Relaxed surfaces of PtFe3B4Mn (P42mc)

Miller indices refer to the conventional cell with roughly a = 3.0 Å, c = 18.7 Å. A slab's termination, or an adsorbate's site, needn't be the most stable one. Unless it was free, the lattice is the bulk crystal's, which may come from another functional.

A (001) slab (8 B, 6 Fe, 2 Mn and 2 Pt atoms, net moment 0.8 μB), relaxed in r2SCAN with the first 8 atoms held:
18
Lattice="2.9627 0 0 0 2.9627 0 0 0 31.237" pbc="T T F"
B 0 0 11.518
B 0 1.481 12.519
Fe 1.481 0 13.09
Pt 0 1.481 14.78
Fe 1.481 0 16.457
B 0 1.481 17.034
B 1.481 1.481 18.041
Mn 0 0 18.649
Fe 0 1.481 7.266
B 1.481 0 7.617
B 1.481 1.481 8.724
Mn 0 0 9.331
Fe 1.481 1.481 10.93
Fe 1.481 1.481 20.235
B 0 0 20.822
B 1.481 0 21.84
Fe 0 1.481 22.419
Pt 1.481 0 23.996

A (001) slab (8 B, 6 Fe, 2 Mn and 2 Pt atoms, net moment 0.3 μB), relaxed in r2SCAN with the first 8 atoms held:
18
Lattice="2.9627 0 0 0 2.9627 0 0 0 31.2232" pbc="T T F"
Fe 1.481 1.481 12.59
B 0 0 13.194
B 0 1.481 14.196
Fe 1.481 0 14.767
Pt 0 1.481 16.457
Fe 1.481 0 18.133
B 0 1.481 18.71
B 1.481 1.481 19.717
Pt 1.481 0 7.229
Fe 0 1.481 8.802
B 1.481 0 9.387
B 1.481 1.481 10.41
Mn 0 0 11.008
Mn 0 0 20.329
Fe 1.481 1.481 21.89
B 0 0 22.538
B 1.481 0 23.581
Fe 0 1.481 24.006

A (112) slab (48 B, 36 Fe, 12 Mn and 12 Pt atoms), relaxed in r2SCAN with the first 36 atoms held:
108
Lattice="4.1899 0 0 0 19.0986 0 0 0 25.4899" pbc="T T F"
B 3.142 5.741 11.228
B 3.142 15.291 11.228
B 0 1.809 11.417
Fe 1.047 6.298 11.353
B 2.095 11.358 11.417
Fe 1.047 15.847 11.353
Mn 2.095 2.402 11.551
Mn 0 11.952 11.551
Pt 3.142 7.947 11.724
Pt 3.142 17.496 11.724
Fe 0 3.944 11.897
Fe 2.095 13.494 11.897
B 2.095 4.534 12.03
B 0 14.084 12.03
Fe 1.047 0.033 12.092
Fe 1.047 9.583 12.092
B 3.142 0.596 12.218
B 3.142 10.145 12.218
B 1.047 5.282 13.272
B 1.047 14.831 13.272
Fe 3.142 5.839 13.397
Fe 3.142 15.388 13.397
B 2.095 1.349 13.461
B 0 10.899 13.461
Mn 0 1.943 13.595
Mn 2.095 11.492 13.595
Pt 1.047 7.487 13.768
Pt 1.047 17.037 13.768
Fe 2.095 3.485 13.941
Fe 0 13.034 13.941
B 0 4.075 14.074
Fe 3.142 9.123 14.135
B 2.095 13.624 14.074
Fe 3.142 18.672 14.135
B 1.047 0.137 14.262
B 1.047 9.686 14.262
B 3.132 6.709 7.197
B 3.153 16.258 7.197
Fe 1.002 7.265 7.342
Fe 1.093 16.815 7.341
B 4.152 2.784 7.366
Mn 2.029 3.326 7.43
B 2.133 12.333 7.366
Mn 0.066 12.876 7.43
Pt 3.139 8.837 7.665
Pt 3.146 18.386 7.665
B 2.078 5.466 7.761
B 0.017 15.015 7.761
Fe 1.009 0.957 7.928
B 3.116 1.509 7.924
Fe 4.141 4.878 7.864
Fe 1.086 10.506 7.928
B 3.168 11.058 7.923
Fe 2.144 14.427 7.864
B 1.054 6.162 9.161
B 1.041 15.711 9.161
B 2.094 2.228 9.328
Fe 3.118 6.751 9.332
B 0.001 11.777 9.328
Fe 3.167 16.3 9.332
Mn 4.178 2.859 9.508
Mn 2.107 12.408 9.508
Pt 1.044 8.412 9.7
Pt 1.051 17.962 9.7
Fe 2.086 4.392 9.861
Fe 0.009 13.941 9.861
Fe 3.145 0.494 9.992
B 4.189 4.981 10.002
Fe 3.139 10.043 9.992
B 2.096 14.53 10.002
B 1.045 1.057 10.169
B 1.05 10.606 10.169
B 3.136 4.818 15.311
B 3.149 14.368 15.311
B 0.002 0.891 15.512
Fe 1.039 5.376 15.484
B 2.093 10.44 15.512
Fe 1.056 14.925 15.484
Mn 2.099 1.486 15.661
Mn 4.186 11.035 15.661
Pt 3.13 7.015 15.793
Pt 3.155 16.564 15.793
Fe 0.011 3.034 15.952
Fe 2.084 12.583 15.952
B 2.073 3.654 16.135
B 0.022 13.204 16.135
Fe 1.026 8.669 16.182
Fe 1.069 18.219 16.182
B 3.139 9.244 16.335
B 3.145 18.793 16.335
B 1.049 4.364 17.579
Fe 3.171 4.914 17.552
B 1.046 13.913 17.579
Fe 3.114 14.463 17.552
Mn 0.04 1.015 17.698
Mn 2.055 10.564 17.698
B 2.129 0.44 17.769
Pt 1.022 6.581 17.81
B 4.156 9.989 17.769
Pt 1.073 16.13 17.811
Fe 2.157 2.591 17.921
Fe 4.128 12.141 17.921
B 0.022 3.083 18.111
B 2.072 12.632 18.111
Fe 3.082 8.163 18.158
Fe 3.203 17.712 18.158
B 1 8.701 18.31
B 1.095 18.25 18.31

A (110) slab (40 B, 30 Fe, 10 Mn and 10 Pt atoms), relaxed in r2SCAN:
90
Lattice="4.1899 0 0 0 18.6333 0 0 0 24.7547" pbc="T T F"
Fe 3.093 1.595 7.209
B 1.011 2.168 7.201
B 1.037 16.454 7.226
Fe 3.173 17.047 7.217
Pt 1.036 18.629 7.245
B 4.154 3.294 7.999
B 2.114 15.387 8.038
Mn 2.164 13.228 8.146
Mn 2.055 3.836 8.199
B 2.065 5.945 8.211
B 0.041 12.682 8.197
Fe 4.123 5.426 8.289
Fe 0.049 14.832 8.266
B 1.037 7.099 8.979
B 1.082 11.545 8.991
Fe 3.106 7.606 9.148
Fe 3.189 11.023 9.138
B 3.141 2.264 9.246
Pt 1.061 9.317 9.188
Pt 3.137 0.003 9.333
Fe 1.026 1.683 9.283
B 3.13 16.359 9.257
Fe 1.065 16.956 9.318
B 2.101 12.56 10.225
B 2.095 3.254 10.313
Mn 4.189 3.867 10.278
Fe 2.083 5.44 10.311
B 0.021 6.081 10.254
Mn 0.015 13.208 10.277
Fe 2.101 14.78 10.311
B 4.188 15.389 10.343
Fe 1.048 7.647 11.228
Pt 3.148 9.323 11.238
Fe 1.049 10.985 11.214
B 3.147 7.059 11.3
B 3.148 11.582 11.29
Pt 1.04 0.01 11.43
Fe 3.141 1.673 11.378
B 1.045 2.247 11.375
B 1.045 16.394 11.393
Fe 3.138 16.958 11.381
B 0.008 3.257 12.404
Mn 2.097 3.871 12.401
Fe 0.001 5.459 12.351
B 2.096 6.06 12.355
B 0.008 12.574 12.35
Mn 2.097 13.188 12.354
Fe 0.002 14.776 12.404
B 2.096 15.377 12.4
Pt 1.04 9.327 13.325
B 1.044 7.077 13.362
Fe 3.138 7.641 13.374
Fe 3.141 10.99 13.377
B 1.045 11.564 13.379
Pt 3.148 0.006 13.517
Fe 1.049 1.668 13.541
B 3.148 2.266 13.464
B 3.148 16.375 13.455
Fe 1.049 16.964 13.527
Fe 2.101 5.464 14.444
B 4.188 6.072 14.412
B 2.095 12.571 14.442
Fe 2.084 14.757 14.444
B 2.101 3.243 14.53
Mn 0.015 3.891 14.478
Mn 4.189 13.184 14.477
B 0.022 15.398 14.501
Fe 1.065 7.64 15.437
Pt 3.137 9.32 15.422
B 3.13 7.043 15.498
Fe 1.027 11 15.472
B 3.141 11.581 15.509
Pt 1.062 0 15.567
Fe 3.189 1.707 15.617
Fe 3.107 16.923 15.607
B 1.082 2.228 15.764
B 1.038 16.415 15.776
Fe 0.049 5.516 16.489
Fe 4.124 14.743 16.466
B 2.066 15.262 16.545
B 0.041 3.366 16.558
Mn 2.163 3.912 16.608
Mn 2.056 13.153 16.556
B 2.114 6.071 16.716
B 4.155 12.611 16.756
B 1.037 7.137 17.528
Fe 3.173 7.731 17.539
Pt 1.036 9.312 17.51
Fe 3.093 10.911 17.545
B 1.012 11.484 17.553

A (111) slab (40 B, 30 Fe, 10 Mn and 10 Pt atoms, net moment 0.3 μB), relaxed in r2SCAN with the first 34 atoms held:
90
Lattice="4.1899 0 0 2.0949 18.7507 0 0 0 24.5766" pbc="T T F"
Mn 4.19 12.641 10.331
Fe 2.095 14.212 10.507
B 4.19 14.813 10.575
B 3.142 6.433 10.687
Fe 1.047 7 10.751
Pt 3.142 8.68 10.939
Fe 5.237 10.345 11.127
B 3.142 10.919 11.191
B 4.19 2.545 11.304
Mn 2.095 3.149 11.372
Fe 4.19 4.72 11.548
B 2.095 5.321 11.616
B 5.237 15.691 11.728
Fe 3.142 16.258 11.791
Pt 5.237 17.938 11.98
Fe 1.047 0.853 12.168
B 3.142 1.426 12.232
B 4.19 11.803 12.345
Mn 2.095 12.407 12.413
Fe 4.19 13.978 12.589
B 2.095 14.579 12.657
B 1.047 6.199 12.769
Fe 3.142 6.766 12.832
Pt 1.047 8.446 13.021
Fe 3.142 10.111 13.208
B 5.237 10.685 13.273
B 2.095 2.311 13.385
Mn 4.19 2.915 13.453
Fe 2.095 4.486 13.63
B 4.19 5.086 13.698
B 3.142 15.457 13.809
Fe 5.237 16.024 13.873
Pt 3.142 17.704 14.062
Fe 3.142 0.619 14.249
B 4.157 3.079 7.17
Mn 2.034 3.639 7.219
Fe 4.127 5.166 7.523
B 2.068 5.725 7.477
B 5.245 16.219 7.609
Fe 3.187 16.793 7.689
Fe 1.005 1.333 7.933
B 3.115 1.876 7.87
Pt 5.241 18.388 7.852
B 4.226 12.322 8.215
Mn 2.159 12.875 8.219
B 2.114 15.043 8.296
B 1.033 6.741 8.415
Fe 4.238 14.465 8.466
Fe 3.104 7.233 8.63
Pt 1.056 8.899 8.904
B 5.265 11.12 8.919
Fe 3.183 10.575 8.996
B 2.091 2.742 9.192
Mn 4.176 3.383 9.316
Fe 2.082 4.947 9.514
B 4.207 5.584 9.544
B 3.135 15.887 9.617
Fe 5.261 16.494 9.725
Pt 3.147 18.179 9.908
Fe 3.147 1.083 10.031
B 1.047 1.657 10.148
B 2.089 11.996 10.229
B 1.039 1.218 14.343
B 2.094 11.576 14.426
Mn 4.189 12.182 14.516
Fe 2.082 13.75 14.633
B 4.213 14.391 14.747
B 3.127 5.931 14.877
Fe 1.065 6.532 14.886
Pt 3.133 8.227 15.056
Fe 5.216 9.902 15.289
B 3.141 10.476 15.379
Mn 2.138 2.667 15.572
B 4.221 2.102 15.66
Fe 4.236 4.295 15.695
B 2.105 4.806 15.967
Fe 3.113 15.797 16.024
B 5.236 15.247 16.094
Pt 5.264 17.471 16.086
Fe 1.111 0.337 16.277
B 3.198 0.881 16.361
Mn 2.055 11.932 16.587
Fe 4.127 13.526 16.639
B 4.154 11.367 16.73
B 2.072 14.034 16.77
B 1.041 5.807 16.893
Fe 3.169 6.388 16.954
Pt 1.032 7.983 17.105
Fe 3.086 9.583 17.328
B 5.194 10.148 17.401

A (113) slab (48 B, 36 Fe, 12 Mn and 12 Pt atoms, net moment 0.3 μB), relaxed in r2SCAN with the first 40 atoms held:
108
Lattice="4.1899 0 0 2.0949 19.6647 0 0 0 26.1408" pbc="T T F"
B 4.19 3.065 11.01
Pt 1.047 6.491 11.061
B 4.19 9.915 11.11
Mn 2.095 10.492 11.305
B 5.237 13.846 11.33
Fe 3.142 14.387 11.513
Fe 3.142 8.079 11.596
B 1.047 8.626 11.781
Fe 4.19 11.989 11.81
B 2.095 12.562 12.003
Pt 5.237 15.988 12.053
B 2.095 19.413 12.103
Mn 2.095 0.325 12.297
B 3.142 3.679 12.323
Fe 1.047 4.22 12.505
Fe 3.142 17.577 12.589
Fe 4.19 1.822 12.802
B 5.237 18.123 12.773
B 2.095 2.395 12.995
Pt 3.142 5.821 13.046
B 2.095 9.246 13.095
Mn 4.19 9.822 13.29
B 3.142 13.176 13.316
Fe 5.237 13.717 13.498
Fe 1.047 7.41 13.581
B 3.142 7.956 13.766
Fe 2.095 11.32 13.795
B 4.19 11.893 13.988
Pt 3.142 15.319 14.038
B 4.19 18.743 14.088
B 1.047 3.009 14.308
Mn 2.095 19.32 14.282
Fe 3.142 3.55 14.491
Fe 5.237 16.907 14.574
Fe 2.095 1.153 14.787
B 3.142 17.454 14.758
B 4.19 1.726 14.981
Pt 1.047 5.152 15.031
B 4.19 8.576 15.08
Mn 2.095 9.153 15.275
B 4.229 11.317 7.201
Mn 2.18 11.866 7.321
B 5.253 15.246 7.419
Fe 3.192 15.786 7.621
Fe 3.213 9.476 7.66
B 1.088 10.088 7.734
Fe 4.241 13.365 7.902
B 2.117 13.955 7.854
Pt 5.243 17.311 8.103
B 4.153 1.149 8.171
Mn 2.028 1.685 8.291
B 3.114 5.078 8.399
Fe 3.104 18.937 8.541
Fe 0.981 5.616 8.587
B 5.21 19.491 8.597
B 2.069 3.782 8.843
Fe 4.139 3.185 8.879
Pt 3.118 7.141 9.033
B 2.098 10.595 9.123
B 3.136 14.499 9.323
Fe 1.031 8.738 9.396
Mn 4.211 11.19 9.37
Fe 5.263 15.065 9.549
B 3.135 9.282 9.795
Fe 2.104 12.67 9.844
B 4.19 13.239 10.037
B 2.093 0.389 10.066
Pt 3.146 16.67 10.09
Mn 4.178 0.998 10.312
B 1.057 4.318 10.308
Fe 3.118 4.885 10.542
Fe 5.241 18.258 10.547
Fe 2.089 2.486 10.823
B 3.141 18.802 10.784
B 5.246 12.502 15.292
Fe 3.152 13.037 15.523
Fe 3.125 6.745 15.569
Fe 4.184 10.662 15.746
B 1.045 7.294 15.791
B 2.121 11.257 15.99
Pt 5.252 14.634 15.999
B 2.102 18.065 16.077
B 3.138 2.341 16.294
Mn 4.203 18.637 16.284
Fe 1.047 2.88 16.466
Fe 3.169 16.233 16.556
Fe 4.211 0.482 16.735
B 5.247 16.784 16.77
B 2.083 1.068 16.966
Pt 3.134 4.521 17.155
B 2.061 7.907 17.268
Mn 4.151 8.487 17.267
Fe 1.006 6.052 17.535
B 3.146 11.813 17.505
Fe 5.215 12.364 17.53
B 3.114 6.604 17.7
Fe 2.038 10.024 17.652
B 4.175 10.49 17.9
Pt 3.173 13.987 17.964
B 4.235 17.367 18.263
Mn 2.15 17.943 18.259
B 1.078 1.575 18.513
Fe 3.196 2.138 18.501
Fe 5.305 15.514 18.473
Fe 4.266 19.477 18.644
B 3.198 16.037 18.677
Pt 1.064 3.657 18.836
B 0.037 0.272 18.903
